Relaxed structures from a DFT study of Co(PF3)3 adsorbed on Al/Co-terminated CoAl(110)

They can include metastable forms and reference structures, such as a clean host or a free molecule. Learned potentials proposed many of the starting structures, and made any amorphous part.

A slab (Al56Co57F9P3), relaxed in rev-vdW-DF2 with the first 56 atoms held:
125
Lattice="13.9062 0 0 -4.6354 11.472 0 0 0 25" pbc="T T F"
Al 0 0 6
Al 6.953 0 6
Co 4.635 0.819 6
Co 11.589 0.819 6
Al 2.318 1.639 6
Al 9.271 1.639 6
Co 0 2.458 6
Co 6.953 2.458 6
Al 4.635 3.278 6
Al 11.589 3.278 6
Co 2.318 4.097 6
Co 9.271 4.097 6
Al 0 4.917 6
Al 6.953 4.917 6
Co -2.318 5.736 6
Co 4.635 5.736 6
Al 2.318 6.555 6
Al 9.271 6.555 6
Co 0 7.375 6
Co 6.953 7.375 6
Al -2.318 8.194 6
Al 4.635 8.194 6
Co 2.318 9.014 6
Co 9.271 9.014 6
Al 0 9.833 6
Al 6.953 9.833 6
Co -2.318 10.653 6
Co 4.635 10.653 6
Al 3.477 0 8.007
Al 10.43 0 8.007
Co 1.159 0.819 8.007
Co 8.112 0.819 8.007
Al 5.794 1.639 8.007
Al 12.747 1.639 8.007
Co 3.477 2.458 8.007
Co 10.43 2.458 8.007
Al 1.159 3.278 8.007
Al 8.112 3.278 8.007
Co -1.159 4.097 8.007
Co 5.794 4.097 8.007
Al 3.477 4.917 8.007
Al 10.43 4.917 8.007
Co 1.159 5.736 8.007
Co 8.112 5.736 8.007
Al -1.159 6.555 8.007
Al 5.794 6.555 8.007
Co 3.477 7.375 8.007
Co 10.43 7.375 8.007
Al 1.159 8.194 8.007
Al 8.112 8.194 8.007
Co -1.159 9.014 8.007
Co 5.794 9.014 8.007
Al -3.477 9.833 8.007
Al 3.477 9.833 8.007
Co 1.159 10.653 8.007
Co 8.112 10.653 8.007
Al 6.964 0.015 10.004
Co 4.635 0.834 9.993
Co 11.583 0.813 9.986
Al 2.319 1.639 10.021
Al 9.269 1.642 10.008
Co -0.006 2.453 9.995
Co 6.953 2.469 9.993
Al 4.635 3.282 10.017
Al 11.576 3.269 10.003
Co 2.302 4.12 10.009
Co 9.271 4.099 9.99
Al -0.007 4.91 10.023
Al 6.961 4.924 10.005
Co 4.637 5.744 9.999
Co 11.584 5.729 9.984
Al 2.328 6.558 10.031
Al 9.269 6.553 10.005
Co 6.956 7.378 9.987
Al -2.317 8.193 10.032
Al 4.641 8.208 10.003
Co 2.305 9.013 10.022
Co 9.269 9.005 9.995
Al 0.002 9.836 10.011
Al 6.951 9.831 10.008
Co -2.316 10.637 10.008
Co 4.636 10.658 9.992
Al 9.265 11.46 10.008
Co 0.023 7.363 10.057
Co 1.129 0.782 11.927
Co 8.123 0.842 11.937
Co 10.418 2.449 11.932
Co -1.208 4.071 11.922
Co 5.832 4.109 11.921
Co 8.123 5.742 11.93
Co 10.405 7.347 11.938
Co 3.52 7.424 11.927
Co 5.798 9.024 11.934
Co 8.097 10.635 11.932
Co 1.164 10.731 11.892
Co 3.476 2.49 11.965
Al -1.204 6.528 12.047
Co -1.173 9.116 11.955
Al 10.425 0 12.144
Al 3.461 0.072 12.094
Al 12.711 1.605 12.103
Al 5.801 1.67 12.127
Al 1.122 3.213 12.051
Al 8.123 3.288 12.143
Al 3.54 4.938 12.072
Al 10.406 4.899 12.143
Co 1.164 5.722 12.09
Al 5.83 6.576 12.112
Al 8.103 8.193 12.145
Al -3.497 9.812 12.134
Al 3.49 9.871 12.127
Al 1.206 8.17 12.162
F 0.117 8.644 13.516
Co 2.3 4.056 13.957
P 1.207 5.802 14.183
F -0.347 2.588 15.043
F -0.152 5.814 15.033
F 1.882 7.011 14.991
F 1.57 1.164 15.134
P 1.237 2.716 15.122
F 4.85 5.704 15.054
F 5.131 3.34 15.237
P 3.951 4.395 15.154
F 1.306 2.931 16.687
F 3.682 4.502 16.707

A slab (Al56Co57F9P3), relaxed in rev-vdW-DF2 with the first 56 atoms held:
125
Lattice="13.9062 0 0 -4.6354 11.472 0 0 0 25" pbc="T T F"
Al 0 0 6
Al 6.953 0 6
Co 4.635 0.819 6
Co 11.589 0.819 6
Al 2.318 1.639 6
Al 9.271 1.639 6
Co 0 2.458 6
Co 6.953 2.458 6
Al 4.635 3.278 6
Al 11.589 3.278 6
Co 2.318 4.097 6
Co 9.271 4.097 6
Al 0 4.917 6
Al 6.953 4.917 6
Co -2.318 5.736 6
Co 4.635 5.736 6
Al 2.318 6.555 6
Al 9.271 6.555 6
Co 0 7.375 6
Co 6.953 7.375 6
Al -2.318 8.194 6
Al 4.635 8.194 6
Co 2.318 9.014 6
Co 9.271 9.014 6
Al 0 9.833 6
Al 6.953 9.833 6
Co -2.318 10.653 6
Co 4.635 10.653 6
Al 3.477 0 8.007
Al 10.43 0 8.007
Co 1.159 0.819 8.007
Co 8.112 0.819 8.007
Al 5.794 1.639 8.007
Al 12.747 1.639 8.007
Co 3.477 2.458 8.007
Co 10.43 2.458 8.007
Al 1.159 3.278 8.007
Al 8.112 3.278 8.007
Co -1.159 4.097 8.007
Co 5.794 4.097 8.007
Al 3.477 4.917 8.007
Al 10.43 4.917 8.007
Co 1.159 5.736 8.007
Co 8.112 5.736 8.007
Al -1.159 6.555 8.007
Al 5.794 6.555 8.007
Co 3.477 7.375 8.007
Co 10.43 7.375 8.007
Al 1.159 8.194 8.007
Al 8.112 8.194 8.007
Co -1.159 9.014 8.007
Co 5.794 9.014 8.007
Al -3.477 9.833 8.007
Al 3.477 9.833 8.007
Co 1.159 10.653 8.007
Co 8.112 10.653 8.007
Al 0.004 0.006 10.011
Co 4.635 0.817 9.991
Co 11.592 0.818 9.997
Al 2.318 1.639 10.008
Al 9.274 1.639 10.012
Co 0 2.46 9.992
Co 6.949 2.46 9.996
Al 4.631 3.272 10.016
Al 11.589 3.28 10.013
Co 2.313 4.095 9.988
Co 9.265 4.111 10.003
Al -0.004 4.917 10.011
Al 6.955 4.918 10.03
Co 4.637 5.736 10.006
Co 11.584 5.741 9.996
Al 2.312 6.552 10.014
Al 9.267 6.555 10.03
Co -0.001 7.374 9.992
Co 6.952 7.374 9.985
Al -2.313 8.196 10.011
Al 4.639 8.195 10.03
Co 2.32 9.006 9.994
Co 9.269 9.014 9.999
Al 0.003 9.832 10.009
Al 6.952 9.831 10.03
Co 4.647 10.642 10.005
Co -2.312 10.656 9.985
Al 2.318 11.471 10.011
Co 1.171 0.833 11.932
Co 8.113 0.82 11.931
Co 3.463 2.442 11.935
Co 10.438 2.46 11.933
Co -1.159 4.101 11.935
Co 5.785 4.064 11.945
Co 1.142 5.729 11.935
Co 3.446 7.373 11.942
Co 10.458 7.38 11.937
Co -1.149 9.02 11.932
Co 1.155 10.645 11.933
Co 8.125 10.683 11.935
Co 8.102 5.74 11.993
Co 5.796 9.004 11.995
Al 10.431 0.008 12.125
Al 5.788 1.615 12.125
Al 12.755 1.654 12.137
Al 1.151 3.278 12.139
Al 8.128 3.264 12.091
Al 3.448 4.895 12.095
Al 10.435 4.917 12.124
Al 5.77 6.539 12.077
Al -1.153 6.557 12.136
Al 1.143 8.191 12.128
Al 8.135 8.213 12.072
Al 3.467 9.848 12.091
Al -3.45 9.857 12.082
Al -1.154 11.47 12.139
Co 6.971 7.373 14.023
F 6.078 4.324 14.654
F 3.825 7.655 14.707
P 7.084 5.536 14.947
F 8.422 4.681 15.028
F 9.98 7.934 15.03
P 5.318 8.166 14.963
F 5.004 9.724 15.025
P 8.447 8.35 15.109
F 8.65 9.926 15.062
F 6.828 5.554 16.511
F 5.276 7.949 16.532
F 8.323 8.241 16.684

A slab (Al56Co57F9P3), relaxed in rev-vdW-DF2 with the first 56 atoms held:
125
Lattice="13.9062 0 0 -4.6354 11.472 0 0 0 25" pbc="T T F"
Al 0 0 6
Al 6.953 0 6
Co 4.635 0.819 6
Co 11.589 0.819 6
Al 2.318 1.639 6
Al 9.271 1.639 6
Co 0 2.458 6
Co 6.953 2.458 6
Al 4.635 3.278 6
Al 11.589 3.278 6
Co 2.318 4.097 6
Co 9.271 4.097 6
Al 0 4.917 6
Al 6.953 4.917 6
Co -2.318 5.736 6
Co 4.635 5.736 6
Al 2.318 6.555 6
Al 9.271 6.555 6
Co 0 7.375 6
Co 6.953 7.375 6
Al -2.318 8.194 6
Al 4.635 8.194 6
Co 2.318 9.014 6
Co 9.271 9.014 6
Al 0 9.833 6
Al 6.953 9.833 6
Co -2.318 10.653 6
Co 4.635 10.653 6
Al 3.477 0 8.007
Al 10.43 0 8.007
Co 1.159 0.819 8.007
Co 8.112 0.819 8.007
Al 5.794 1.639 8.007
Al 12.747 1.639 8.007
Co 3.477 2.458 8.007
Co 10.43 2.458 8.007
Al 1.159 3.278 8.007
Al 8.112 3.278 8.007
Co -1.159 4.097 8.007
Co 5.794 4.097 8.007
Al 3.477 4.917 8.007
Al 10.43 4.917 8.007
Co 1.159 5.736 8.007
Co 8.112 5.736 8.007
Al -1.159 6.555 8.007
Al 5.794 6.555 8.007
Co 3.477 7.375 8.007
Co 10.43 7.375 8.007
Al 1.159 8.194 8.007
Al 8.112 8.194 8.007
Co -1.159 9.014 8.007
Co 5.794 9.014 8.007
Al -3.477 9.833 8.007
Al 3.477 9.833 8.007
Co 1.159 10.653 8.007
Co 8.112 10.653 8.007
Al 6.953 0.005 10.006
Co 4.636 0.816 9.989
Co 11.587 0.813 9.988
Al 2.311 1.63 9.999
Al 9.267 1.636 10.004
Co -0.011 2.471 9.999
Co 6.954 2.464 10.001
Al 4.641 3.267 10.004
Al 11.587 3.28 10.014
Co 2.302 4.112 10.002
Co 9.285 4.103 10.023
Al 6.955 4.914 10.014
Co 4.638 5.75 9.992
Co 11.586 5.727 10.038
Al 2.326 6.562 10.039
Al 9.265 6.559 10.019
Co 0.022 7.361 10.003
Co 6.942 7.365 10.007
Al -2.316 8.197 9.996
Al 4.64 8.2 10.004
Co 2.329 9.01 9.985
Co 9.266 9.014 9.991
Al 0 9.837 10.002
Al 6.953 9.825 10.013
Co -2.319 10.651 9.989
Co 4.64 10.652 9.989
Al 9.27 11.466 10.012
Al -0.002 4.918 10.062
Co 1.177 0.798 11.931
Co 8.113 0.821 11.934
Co 3.472 2.391 11.91
Co 10.438 2.401 11.899
Co 5.819 4.065 11.945
Co 8.089 5.726 11.945
Co 10.451 7.402 11.914
Co -1.163 9.02 11.917
Co 5.786 9.003 11.933
Co 8.114 10.621 11.936
Co 1.156 10.659 11.922
Co -1.154 3.991 11.972
Al 3.517 4.815 11.98
Co 3.491 7.43 11.989
Al 5.8 1.618 12.131
Al 12.771 1.563 12.109
Al 1.159 3.237 12.092
Al 8.126 3.266 12.131
Co 1.191 5.744 12.138
Al -1.134 6.594 12.079
Al 1.147 8.243 12.077
Al 8.116 8.174 12.126
Al -3.474 9.833 12.14
Al 3.464 9.869 12.091
Al -1.154 11.442 12.146
Al 5.795 11.451 12.128
Al 10.383 4.988 12.225
Al 5.764 6.524 12.174
F 11.485 4.544 13.57
Co 3.406 6.121 13.967
P 1.332 5.834 14.208
F 3.546 3.084 15.013
F 3.029 9.163 15.01
F 0.847 4.619 15.136
F 0.588 6.961 15.08
P 3.829 7.792 15.102
P 4.037 4.58 15.2
F 5.292 8.402 15.152
F 5.584 4.286 15.347
F 3.704 4.688 16.739
F 3.649 7.613 16.664

A slab (Al56Co57F9P3, net moment 1.1 μB), relaxed in rev-vdW-DF2 with the first 56 atoms held:
125
Lattice="13.9062 0 0 -4.6354 11.472 0 0 0 25" pbc="T T F"
Al 0 0 6
Al 6.953 0 6
Co 4.635 0.819 6
Co 11.589 0.819 6
Al 2.318 1.639 6
Al 9.271 1.639 6
Co 0 2.458 6
Co 6.953 2.458 6
Al 4.635 3.278 6
Al 11.589 3.278 6
Co 2.318 4.097 6
Co 9.271 4.097 6
Al 0 4.917 6
Al 6.953 4.917 6
Co -2.318 5.736 6
Co 4.635 5.736 6
Al 2.318 6.555 6
Al 9.271 6.555 6
Co 0 7.375 6
Co 6.953 7.375 6
Al -2.318 8.194 6
Al 4.635 8.194 6
Co 2.318 9.014 6
Co 9.271 9.014 6
Al 0 9.833 6
Al 6.953 9.833 6
Co -2.318 10.653 6
Co 4.635 10.653 6
Al 3.477 0 8.007
Al 10.43 0 8.007
Co 1.159 0.819 8.007
Co 8.112 0.819 8.007
Al 5.794 1.639 8.007
Al 12.747 1.639 8.007
Co 3.477 2.458 8.007
Co 10.43 2.458 8.007
Al 1.159 3.278 8.007
Al 8.112 3.278 8.007
Co -1.159 4.097 8.007
Co 5.794 4.097 8.007
Al 3.477 4.917 8.007
Al 10.43 4.917 8.007
Co 1.159 5.736 8.007
Co 8.112 5.736 8.007
Al -1.159 6.555 8.007
Al 5.794 6.555 8.007
Co 3.477 7.375 8.007
Co 10.43 7.375 8.007
Al 1.159 8.194 8.007
Al 8.112 8.194 8.007
Co -1.159 9.014 8.007
Co 5.794 9.014 8.007
Al -3.477 9.833 8.007
Al 3.477 9.833 8.007
Co 1.159 10.653 8.007
Co 8.112 10.653 8.007
Al 6.95 0.001 10.01
Co 4.633 0.823 9.992
Co 11.592 0.814 10.002
Al 2.313 1.638 10.019
Al 9.269 1.642 10.012
Co 0.004 2.452 10.002
Co 6.951 2.459 9.994
Al 4.636 3.279 10.017
Al 11.588 3.278 10.006
Co 2.321 4.099 9.992
Co 9.268 4.099 9.992
Al -0.001 4.918 10.011
Al 6.953 4.917 10.012
Co -2.318 5.735 9.988
Co 4.636 5.737 9.994
Al 2.32 6.558 10.01
Al 9.269 6.555 10.01
Co 0.004 7.373 9.99
Co 6.95 7.377 9.992
Al -2.317 8.193 10.011
Al 4.634 8.195 10.015
Co 2.318 9.016 9.994
Co 9.268 9.025 10.007
Al 0.001 9.834 10.01
Al 6.955 9.838 10.019
Co -2.327 10.659 10.007
Co 4.632 10.652 9.992
Al 13.903 0.005 10.054
Co 8.1 0.819 11.932
Co 3.466 2.461 11.934
Co 10.44 2.465 11.925
Co -1.169 4.088 11.925
Co 5.802 4.102 11.937
Co 1.166 5.745 11.932
Co 8.108 5.735 11.936
Co 3.472 7.375 11.936
Co 10.429 7.362 11.925
Co -1.148 9.008 11.925
Co 5.794 9.023 11.933
Co 1.158 10.658 11.935
Co 1.158 0.839 12.026
Co 8.094 10.66 12.026
Al 10.409 0.018 12.104
Al 5.79 1.644 12.129
Al 1.148 3.303 12.104
Al 8.118 3.276 12.132
Al 3.481 4.921 12.129
Al 10.427 4.915 12.132
Al -1.155 6.544 12.117
Al 5.793 6.558 12.129
Al 1.162 8.198 12.133
Al 8.112 8.187 12.106
Al -3.472 9.826 12.127
Al 3.47 9.834 12.131
Al -1.153 11.469 12.107
Al 12.747 1.639 12.162
Co -4.406 11.148 14.064
F 11.005 0.237 14.852
F 0.707 2.818 14.858
P 1.104 1.277 15.038
P 7.7 10.835 15.03
F 2.68 1.47 15.087
F 10.161 8.156 15.056
F 7.008 9.404 15.074
F -1.79 9.552 15.052
P -3.371 9.699 15.134
F 0.899 1.281 16.612
F 7.759 11.024 16.605
F -3.446 9.808 16.71
